Relaxed structures from a DFT study of a Si dangling bond (backed by three Si, a centre of the Pb family) near the interface of SiO2 on Si(001) (model 4)

They can include metastable forms and reference structures, such as a clean host or a free molecule. Learned potentials proposed many of the starting structures, and made any amorphous part.

A periodic cell (H11O218Si330, charge +1), relaxed in HSE06:
559
Lattice="11.5491 11.5491 0 -11.5491 11.5491 0 0.6552 -0.0234 34.7783" pbc="T T T"
O -3.768 7.345 0.301
Si -1.051 11.553 0.26
Si 10.497 11.554 0.259
O -3.768 18.894 0.299
Si -5.383 11.207 0.377
Si 6.166 11.207 0.376
Si -5.323 7.713 0.58
Si 6.226 7.713 0.58
O -1.607 13.042 0.569
O 9.941 13.042 0.568
Si 1.326 3.946 0.816
Si -10.235 11.538 0.814
Si 1.315 11.537 0.814
Si 1.325 15.495 0.817
O -5.323 12.736 0.93
O 6.225 12.736 0.929
Si -1.063 4.195 0.952
Si -1.064 15.744 0.954
O -5.983 6.34 1.127
O 5.567 6.34 1.127
Si -0.905 7.705 1.112
Si 1.484 7.693 1.098
Si 1.485 19.242 1.098
Si -0.904 19.254 1.112
O -1.841 10.742 1.418
O 9.708 10.742 1.417
O -5.637 15.313 1.711
O 5.913 15.313 1.711
Si 1.87 1.947 2.04
Si -1.719 2.262 2.041
Si -5.549 9.548 2.045
Si 6.001 9.548 2.044
Si 1.87 13.495 2.039
Si -1.719 13.811 2.042
Si -9.611 9.691 2.202
Si 1.938 9.69 2.202
Si -5.576 13.739 2.198
Si 5.973 13.739 2.197
Si 1.987 5.714 2.251
Si -5.693 16.838 2.331
Si 5.856 16.838 2.33
Si 1.988 17.264 2.252
Si -1.601 5.899 2.382
Si -1.667 9.447 2.403
Si -1.6 17.449 2.383
Si -1.667 20.996 2.403
Si -7.544 9.593 3.375
Si 4.006 9.593 3.374
Si -7.642 13.427 3.354
Si 3.907 13.428 3.354
Si -3.669 5.716 3.514
Si -3.709 9.51 3.54
Si 7.84 9.51 3.539
Si -3.621 13.491 3.468
Si 7.928 13.492 3.467
Si -3.668 17.264 3.514
Si 0.091 1.92 3.554
Si 3.923 5.626 3.599
Si 0.093 13.469 3.555
Si 3.924 17.176 3.599
Si 0.218 5.745 3.783
Si 0.2 9.629 3.769
Si 0.219 17.294 3.784
Si 0.2 21.178 3.769
Si -7.571 7.665 4.81
Si 3.977 7.665 4.808
Si -7.551 11.516 4.772
Si -3.658 11.52 4.809
Si 3.998 11.516 4.771
Si 7.89 11.52 4.808
Si -3.643 3.809 4.904
Si -3.737 7.616 4.912
Si -7.628 15.248 4.902
Si 3.923 15.249 4.903
Si -3.641 15.357 4.904
Si -3.737 19.165 4.91
Si 0.144 3.773 5.005
Si -11.393 11.594 4.988
Si 0.157 11.594 4.989
Si 0.147 15.322 5.006
Si 0.194 7.684 5.065
Si 0.196 19.233 5.065
Si -5.675 7.652 6.223
Si 5.874 7.651 6.221
Si -5.616 11.537 6.154
Si 5.932 11.539 6.154
Si -5.635 15.33 6.19
Si 5.914 15.332 6.193
Si -1.783 3.803 6.323
Si 2.072 3.75 6.33
Si -1.805 7.654 6.283
Si 2.147 7.676 6.317
Si -9.419 11.532 6.254
Si -1.798 11.524 6.273
Si 2.131 11.533 6.255
Si 9.75 11.525 6.272
Si 2.075 15.301 6.331
Si -1.779 15.35 6.323
Si -1.805 19.202 6.281
Si 2.148 19.225 6.319
Si -5.638 9.605 7.548
Si 5.911 9.605 7.544
Si -1.783 5.74 7.64
Si 2.107 5.718 7.629
Si -9.435 9.614 7.642
Si -1.794 9.585 7.616
Si 2.111 9.614 7.641
Si -5.616 13.43 7.577
Si 5.933 13.43 7.58
Si -5.654 17.261 7.561
Si -1.779 17.288 7.638
Si 2.11 17.267 7.632
Si 5.895 17.263 7.565
Si -1.792 21.134 7.612
Si -9.447 13.403 7.681
Si -1.791 13.424 7.658
Si 2.107 13.405 7.681
Si 9.752 13.425 7.655
Si -3.733 5.736 8.94
Si -3.73 9.58 8.94
Si 7.819 9.581 8.934
Si -3.731 17.28 8.935
Si 0.143 1.863 8.992
Si 0.161 5.731 8.963
Si 4.022 5.711 8.979
Si -7.51 9.608 8.991
Si 0.147 9.579 8.963
Si 4.038 9.609 8.987
Si -7.507 13.441 8.99
Si -3.722 13.435 8.982
Si 0.152 13.412 8.995
Si 4.043 13.448 8.996
Si 7.826 13.439 8.986
Si 0.163 17.28 8.964
Si 4.023 17.264 8.986
Si 0.147 21.126 8.959
Si 0.147 3.812 10.327
Si 0.157 7.645 10.321
Si 4.027 7.646 10.317
Si 7.834 7.65 10.293
Si -3.721 7.652 10.304
Si -3.724 11.491 10.303
Si 0.126 11.489 10.342
Si 7.825 11.488 10.302
Si 11.673 11.488 10.335
Si -3.71 15.382 10.316
Si 0.156 15.361 10.33
Si 7.835 15.386 10.321
Si 0.166 19.195 10.321
Si 4.032 19.197 10.327
Si -7.515 11.533 10.351
Si 4.032 11.531 10.351
Si -7.52 15.36 10.361
Si 4.033 15.365 10.371
Si -9.48 11.492 11.65
Si -1.784 19.195 11.647
Si -1.79 3.849 11.677
Si 2.074 3.8 11.679
Si -5.606 7.639 11.709
Si -1.786 7.648 11.655
Si 2.094 7.62 11.667
Si 5.944 7.631 11.688
Si -5.594 11.524 11.709
Si -1.822 11.516 11.673
Si 2.076 11.496 11.659
Si 5.954 11.534 11.708
Si 9.724 11.516 11.671
Si -5.592 15.372 11.716
Si -1.786 15.389 11.673
Si 2.078 15.361 11.69
Si 5.96 15.391 11.73
Si 2.097 19.175 11.675
Si 2.036 1.86 12.999
Si -5.63 9.581 13.024
Si -1.786 9.574 12.993
Si 2.088 9.55 12.993
Si 5.92 9.567 13.007
Si 9.78 9.566 12.994
Si 2.04 13.417 13.006
Si -1.86 13.466 13.013
Si 9.69 13.467 13.006
Si 2.104 21.112 12.992
Si 2.079 5.709 13.066
Si 5.971 5.733 13.102
Si -1.781 5.76 13.076
Si -5.538 13.457 13.065
Si 6.013 13.465 13.066
Si -1.761 17.305 13.062
Si 2.096 17.268 13.083
Si 5.971 17.292 13.132
Si 0.056 1.892 14.307
Si -3.702 9.613 14.342
Si 0.162 9.595 14.31
Si 7.841 9.646 14.323
Si -7.531 13.344 14.253
Si 0.059 13.441 14.312
Si 4.024 13.364 14.26
Si 0.176 21.142 14.312
Si 4.022 5.646 14.418
Si 0.146 5.765 14.435
Si -7.551 9.511 14.381
Si 4.011 9.523 14.368
Si 0.152 17.315 14.44
Si -3.654 5.783 14.532
Si 7.888 13.561 14.545
Si 4.024 17.246 14.462
Si -3.652 17.29 14.487
Si -3.668 13.553 14.553
Si 0.141 11.518 15.646
Si 4.053 11.469 15.648
Si 11.692 11.52 15.64
Si 0.037 3.78 15.706
Si 0.143 7.748 15.748
Si 7.891 7.742 15.744
Si -7.494 11.463 15.656
Si -3.62 11.504 15.714
Si 7.93 11.519 15.721
Si -7.593 15.187 15.656
Si 3.963 15.211 15.665
Si 0.038 15.329 15.71
Si 3.921 7.568 15.783
Si -3.72 7.782 15.793
Si 3.99 19.181 15.814
Si 0.169 19.297 15.757
Si -3.557 3.951 16.063
Si -3.568 15.503 16.069
Si 1.994 3.359 16.83
Si 2.001 14.915 16.837
Si 5.906 7.916 16.904
Si -9.451 11.837 16.864
Si 2.099 11.84 16.863
Si -5.551 11.623 16.989
Si 5.987 11.623 16.983
Si -1.78 8.144 17.058
Si -1.711 11.257 17.061
Si 9.845 11.262 17.059
Si -1.746 19.696 17.07
Si -5.63 7.635 17.162
Si 2.012 7.711 17.17
O 6.765 15.578 17.18
O -4.821 15.659 17.162
Si 2.052 19.261 17.163
O 2.029 1.829 17.408
Si -1.602 3.959 17.405
O -5.528 13.181 17.448
O 2.036 13.379 17.407
Si -6.117 14.684 17.391
Si 5.424 14.68 17.405
Si -1.606 15.506 17.406
O 5.96 13.156 17.486
O -1.71 9.699 17.589
O 9.823 9.701 17.589
H -5.577 6.304 17.815
O 1.973 4.335 18.118
O 1.967 15.885 18.128
O -9.428 10.889 18.169
O 2.166 10.893 18.171
O -5.481 10.691 18.333
O 6.073 10.68 18.333
O -1.646 12.264 18.347
O 9.902 12.265 18.346
O -1.8 7.196 18.381
O -1.818 18.74 18.381
Si 1.842 5.869 18.577
Si 1.854 17.428 18.574
Si 2.435 9.426 18.776
O -6.917 14.826 18.794
O 4.628 14.849 18.806
Si 2.437 20.979 18.779
Si -1.207 5.79 18.946
Si -5.954 9.221 18.854
Si 5.592 9.226 18.858
Si -1.199 17.336 18.942
Si -1.702 2.217 18.987
Si -1.708 13.762 18.988
O 4.01 9.232 19.116
O -7.544 9.289 19.136
O 0.381 17.561 19.242
O 0.378 5.995 19.258
O 3.111 6.101 19.533
O 3.108 17.647 19.551
O -3.109 13.918 19.788
O 8.447 13.918 19.79
O -0.5 2.464 20.058
O -0.508 14.014 20.062
O 6.346 8.778 20.208
O 1.668 9.462 20.196
O 1.649 21.003 20.194
O -5.234 8.844 20.262
H -1.383 9.63 20.321
Si -6.968 14.342 20.346
H -1.384 21.17 20.322
O -1.91 5.546 20.381
Si 4.585 14.362 20.356
O -1.895 17.086 20.38
O 5.416 6.375 20.654
O -5.512 13.803 20.73
O 6.038 13.799 20.721
O 5.411 17.957 20.688
Si 3.954 5.714 20.841
O -10.636 11.991 20.79
O 0.915 11.997 20.787
O -7.933 13.129 20.816
O 3.613 13.151 20.827
Si 3.959 17.281 20.857
O 4.133 4.136 21.121
Si -3.99 13.97 21.137
Si 7.558 13.974 21.134
O 4.154 15.703 21.142
Si -5.231 7.597 21.305
Si 6.327 7.551 21.288
Si 0.153 1.747 21.357
Si -10.156 10.55 21.368
Si 1.396 10.559 21.37
Si 0.15 13.299 21.358
O -3.729 7.083 21.488
O -3.724 18.596 21.486
Si -2.265 6.446 21.688
Si -1.191 9.257 21.726
Si -2.249 17.98 21.691
Si -1.191 20.803 21.727
O -1.195 7.638 21.882
O -3.847 15.376 21.929
O 7.695 15.38 21.925
O -1.197 19.183 21.886
O 3.111 6.343 22.044
O 3.1 17.899 22.057
O 1.005 2.819 22.233
O -8.799 10.937 22.165
O 2.754 10.95 22.165
O -3.542 12.825 22.188
O 8.005 12.829 22.186
O 0.998 14.372 22.237
O 0.231 9.867 22.261
Si -7.916 12.313 22.261
Si 3.629 12.332 22.269
O -0.957 12.684 22.345
O 10.59 12.691 22.343
O 0.227 21.415 22.266
O -2.437 9.867 22.568
O 9.108 9.864 22.565
H -6.554 11.932 22.625
H 4.992 11.95 22.634
O -5.858 7.985 22.738
O 5.689 7.969 22.706
O -2.237 5.498 23.008
O -2.219 17.034 23.01
Si -2.277 12.938 23.208
Si 9.27 12.946 23.205
Si -3.118 4.178 23.325
Si -3.109 15.719 23.329
O -8.508 13.317 23.4
O 3.032 13.326 23.411
Si 1.922 2.921 23.588
Si 2.85 5.979 23.586
Si 1.911 14.479 23.595
Si 2.844 17.537 23.597
O -2.238 2.905 23.799
O 2.571 4.397 23.751
O -2.234 14.444 23.804
O 2.557 15.955 23.763
O 1.558 6.849 24.03
O 1.553 18.412 24.04
Si -2.788 10.257 24.092
Si 8.762 10.262 24.088
Si 5.399 7.547 24.243
Si -6.155 7.55 24.264
O -2.377 11.811 24.347
O 9.172 11.816 24.342
O 4.204 6.46 24.358
O -4.366 10.143 24.364
O 7.183 10.148 24.356
O 4.197 18.012 24.374
O -4.187 16.003 24.495
O 7.353 16.003 24.494
O 1.065 2.648 24.941
O -4.805 6.932 24.927
O 6.751 6.934 24.903
O 1.051 14.2 24.945
O -1.966 9.244 25.024
O 9.582 9.25 25.023
O -6.499 8.873 25.13
O 5.052 8.873 25.101
Si 0.93 7.06 25.496
Si 0.925 18.622 25.505
Si -4.305 5.577 25.64
Si -5.417 10 25.579
Si 6.13 9.998 25.568
Si -4.303 17.133 25.634
O -0.37 6.111 25.721
O -0.375 17.673 25.727
O 0.442 8.579 25.82
O 0.437 20.14 25.832
O -6.215 11.369 25.86
O 5.329 11.363 25.858
O -6.327 13.96 25.905
O 5.234 13.954 25.902
H -6.086 14.836 26.217
H 5.469 14.831 26.218
Si -1.045 9.042 26.325
Si -1.052 20.602 26.329
O -2.891 5.702 26.385
O -2.895 17.263 26.388
Si 0.94 2.306 26.514
O 2.122 6.559 26.466
Si 0.931 13.858 26.518
O 2.115 18.118 26.475
O -5.408 16.697 26.747
O -0.279 1.284 26.765
Si -6.039 12.667 26.811
Si 5.511 12.66 26.81
O -0.282 12.828 26.771
O 6.146 16.683 26.759
Si -1.48 6.253 26.902
O -4.562 9.541 26.892
O 6.981 9.53 26.88
Si -1.485 17.814 26.908
O -9.266 13.126 27.015
O 2.279 13.136 27.019
O -1.622 7.832 27.24
O -1.11 10.39 27.166
O 10.422 10.403 27.167
O -1.63 19.392 27.245
O 0.716 3.617 27.43
O -4.538 12.629 27.399
O 7.011 12.611 27.4
O 0.699 15.168 27.433
O -8.846 10.688 27.935
O 2.7 10.693 27.93
Si -0.883 11.809 27.866
Si 10.663 11.82 27.864
Si 2.604 6.587 27.996
Si 2.603 18.136 28.003
Si 5.727 5.919 28.123
O 4.134 6.106 28.129
O -7.02 12.576 28.114
O 4.527 12.579 28.11
Si 5.726 17.466 28.127
O 4.134 17.654 28.126
O -0.969 5.449 28.207
O -4.994 7.3 28.24
O 6.553 7.303 28.245
O 4.868 9.254 28.246
Si -8.602 12.274 28.201
Si 2.945 12.279 28.2
O -0.972 17.011 28.212
Si -5.109 8.915 28.279
Si 6.437 8.918 28.275
O -6.678 9.249 28.252
O 2.47 8.112 28.484
O -2.203 12.495 28.462
O 9.35 12.518 28.46
O 2.472 19.658 28.502
Si 0.371 4.636 28.633
Si 0.364 16.19 28.636
Si -8.196 9.432 28.706
Si 3.349 9.435 28.698
Si -3.721 12.894 28.753
Si 7.827 12.899 28.751
O 1.631 5.633 28.854
O 1.632 17.178 28.857
O 0.087 11.489 29.108
O 11.633 11.494 29.104
O -3.901 14.453 29.146
O 7.63 14.459 29.133
O -5.368 16.611 29.393
O 6.173 16.619 29.407
O 7.224 9.527 29.545
O -4.324 9.518 29.553
O -9.233 12.646 29.663
O 2.316 12.647 29.663
O 0.115 3.915 30.042
O -4.271 12.064 30.016
O 7.288 12.071 30.02
O 0.105 15.468 30.045
Si -4.809 15.313 30.155
Si 6.732 15.313 30.156
Si 0.958 0.475 30.343
O -8.134 9.728 30.272
O 3.408 9.724 30.266
Si 0.959 12.024 30.344
Si -4.239 10.626 30.742
Si 7.312 10.63 30.739
O -6.1 14.521 30.739
O 5.442 14.521 30.74
H -4.456 6.87 30.798
H 7.102 6.871 30.804
O 0.085 1.565 31.143
O 0.084 13.115 31.141
O -10.232 10.81 31.357
O 1.319 10.813 31.361
O -3.899 15.805 31.4
O 7.65 15.795 31.399
Si 0.129 3.147 31.456
O -4.671 7.481 31.504
O 6.876 7.485 31.503
Si 0.125 14.697 31.457
Si -9.016 9.775 31.604
Si 2.533 9.773 31.602
O -2.884 10.566 31.64
O 8.666 10.562 31.638
O -5.521 10.536 31.717
O 6.029 10.54 31.712
O 2.01 8.3 32.041
O 2.013 19.85 32.041
O 1.458 3.337 32.33
O 4.357 7.123 32.284
Si -6.534 14.171 32.264
Si 5.011 14.17 32.267
O 1.456 14.889 32.329
O 4.358 18.67 32.285
O -1.087 3.658 32.378
O -7.018 12.65 32.353
O 4.527 12.649 32.354
O -1.091 15.204 32.383
Si -5.637 7.016 32.703
Si 5.911 7.019 32.703
O -7.968 10.266 32.726
O 3.584 10.261 32.722
Si -6.611 11.133 32.74
Si 4.938 11.133 32.738
O 3.915 3.655 32.817
O 2.212 5.737 32.844
O 3.913 15.203 32.821
O 2.211 17.287 32.845
Si 2.866 7.21 32.893
Si 2.867 18.759 32.894
Si -4.359 15.77 32.965
Si 7.191 15.765 32.963
Si -2.337 10.312 33.145
Si 9.213 10.311 33.144
O -2.003 8.733 33.202
O -5.224 14.422 33.191
O 6.322 14.419 33.192
O -5.293 17.064 33.188
O 6.258 17.061 33.186
O -2.001 20.281 33.202
Si 2.46 4.181 33.258
O -1.476 6.124 33.312
Si 2.457 15.73 33.259
O -1.474 17.672 33.312
O -0.954 11.079 33.568
O 10.595 11.079 33.567
Si -1.528 4.523 33.68
Si -1.528 16.072 33.683
O -3.094 4.177 33.943
O -5.387 8.03 33.944
O 6.16 8.033 33.945
O -3.096 15.731 33.946
Si -1.761 7.474 34.179
O -3.461 10.801 34.212
O 8.089 10.801 34.211
O 5.483 11.097 34.25
Si -1.76 19.023 34.179
O -6.067 11.098 34.252
H -8.802 11.556 34.347
H 2.747 11.552 34.346
O 2.9 7.692 34.427
O 2.901 19.242 34.428
